Relaxed surfaces of Ni3GaSb (P-6m2)

Miller indices refer to the conventional cell with roughly a = 4.0 Å, c = 5.1 Å. A slab's termination, or an adsorbate's site, needn't be the most stable one. Unless it was free, the lattice is the bulk crystal's, which may come from another functional.

A (11-20) slab with CH3 added as an adsorbate (CGa4H3Ni12Sb4), relaxed in RPBE with the first 10 atoms held:
24
Lattice="5.1584 0 0 0 7.0358 0 0 0 20.3732" pbc="T T F"
Sb 2.579 2.237 5.803
Ni 0 2.418 5.813
Ga 0 4.82 5.783
Ni 1.251 0.047 6.112
Ni 3.908 0.047 6.112
Ga 0 1.182 7.903
Ni 1.286 3.47 7.879
Ni 3.872 3.47 7.879
Ni 0 5.818 7.948
Sb 2.579 5.81 7.94
Sb 2.579 2.264 9.896
Ga 0 4.613 9.89
Ni 0 2.189 10.017
Ni 1.281 6.962 10.029
Ni 3.877 6.962 10.03
Ni 1.265 3.581 11.678
Ni 3.892 3.582 11.678
Sb 2.578 5.745 12.043
Ni 5.158 5.827 11.956
Ga 5.155 1.292 12.21
C 5.153 1.243 14.238
H 5.143 0.219 14.631
H 0.894 1.766 14.59
H 4.262 1.783 14.588

A (11-20) slab with CH3 added as an adsorbate (CGa4H3Ni12Sb4), relaxed in RPBE with the first 10 atoms held:
24
Lattice="5.1584 0 0 0 7.0358 0 0 0 20.3732" pbc="T T F"
Sb 2.579 2.237 5.803
Ni 0 2.418 5.813
Ga 0 4.82 5.783
Ni 1.251 0.047 6.112
Ni 3.908 0.047 6.112
Ga 0 1.182 7.903
Ni 1.286 3.47 7.879
Ni 3.872 3.47 7.879
Ni 0 5.818 7.948
Sb 2.579 5.81 7.94
Sb 2.579 2.294 9.886
Ni 5.158 2.347 9.919
Ga 5.156 4.691 10.005
Ni 1.282 7.008 9.957
Ni 3.878 7.01 9.957
Ni 1.304 3.456 11.909
Ni 3.86 3.463 11.905
Ga 0.007 1.229 12
Sb 2.581 5.807 11.976
Ni 0.002 5.903 12.043
C 2.569 2.878 13.479
H 2.551 1.799 13.668
H 3.486 3.307 13.947
H 1.743 3.364 14.038

A (11-20) slab with CH3 added as an adsorbate (CGa4H3Ni12Sb4), relaxed in RPBE with the first 10 atoms held:
24
Lattice="5.1584 0 0 0 7.0358 0 0 0 20.3732" pbc="T T F"
Sb 2.579 2.237 5.803
Ni 0 2.418 5.813
Ga 0 4.82 5.783
Ni 1.251 0.047 6.112
Ni 3.908 0.047 6.112
Ga 0 1.182 7.903
Ni 1.286 3.47 7.879
Ni 3.872 3.47 7.879
Ni 0 5.818 7.948
Sb 2.579 5.81 7.94
Ni 0 2.332 9.907
Sb 2.579 2.35 9.995
Ga 0 4.711 9.99
Ni 1.271 7.002 9.976
Ni 3.887 7.002 9.976
Ni 1.239 3.575 11.877
Ni 3.92 3.575 11.877
Sb 2.579 5.828 11.923
Ga 0 1.225 11.996
Ni 0 5.864 12.165
C 0 4.209 13.599
H 0.894 3.662 13.97
H 4.265 3.662 13.97
H 0 5.184 14.138
